Relaxed point defects in Hf4Sc2Pd16Si7 (P4/mmm)

Each is one defect in a periodic cell, named by the atoms that it adds and removes. Nearby atoms may have rearranged, and its site needn't be the most stable one. Unless it was free, the lattice is the bulk crystal's, which may come from another functional.

One interstitial C atom (CHf8Pd32Sc4Si14), relaxed in LDA with the lattice free:
59
Lattice="8.4482 0 0 0 8.4482 0 0 0 11.9767" pbc="T T T"
Pd 4.226 2.24 1.375
Pd 2.265 4.201 1.375
Pd 6.187 4.201 1.375
Pd 4.226 6.162 1.375
Pd 0.002 2.747 1.953
Pd 0.002 5.654 1.953
Pd 2.773 8.425 1.953
Pd 5.68 8.425 1.953
Hf 0.002 8.425 2.284
Si 2.113 2.087 2.989
Si 6.34 2.087 2.989
Si 2.113 6.315 2.989
Si 6.34 6.315 2.989
Hf 4.226 4.201 3.52
Pd 4.226 1.444 4.022
Pd 1.47 4.201 4.022
Pd 6.983 4.201 4.022
Pd 4.226 6.958 4.022
Pd 0.002 1.94 4.577
Pd 0.002 6.462 4.577
Pd 1.965 8.425 4.577
Pd 6.487 8.425 4.577
Sc 2.525 2.5 5.975
Sc 5.927 2.5 5.975
Si 0.002 4.201 5.975
Sc 2.525 5.902 5.975
Sc 5.927 5.902 5.975
Si 0.002 8.425 5.975
Si 4.226 8.425 5.975
Pd 0.002 1.94 7.373
Pd 0.002 6.462 7.373
Pd 1.965 8.425 7.373
Pd 6.487 8.425 7.373
Pd 4.226 1.444 7.928
Pd 1.47 4.201 7.928
Pd 6.983 4.201 7.928
Pd 4.226 6.958 7.928
Hf 4.226 4.201 8.429
Si 2.113 2.087 8.96
Si 6.34 2.087 8.96
Si 2.113 6.315 8.96
Si 6.34 6.315 8.96
Hf 0.002 8.425 9.666
Pd 0.002 2.747 9.997
Pd 0.002 5.654 9.997
Pd 2.773 8.425 9.997
Pd 5.68 8.425 9.997
Pd 4.226 2.24 10.574
Pd 2.265 4.201 10.574
Pd 6.187 4.201 10.574
Pd 4.226 6.162 10.574
Hf 1.635 1.61 11.963
Hf 6.818 1.61 11.963
Si 0.002 4.201 11.963
Si 4.226 4.201 11.963
Hf 1.635 6.792 11.963
Hf 6.818 6.792 11.963
C 0.002 8.425 11.963
Si 4.226 8.425 11.963
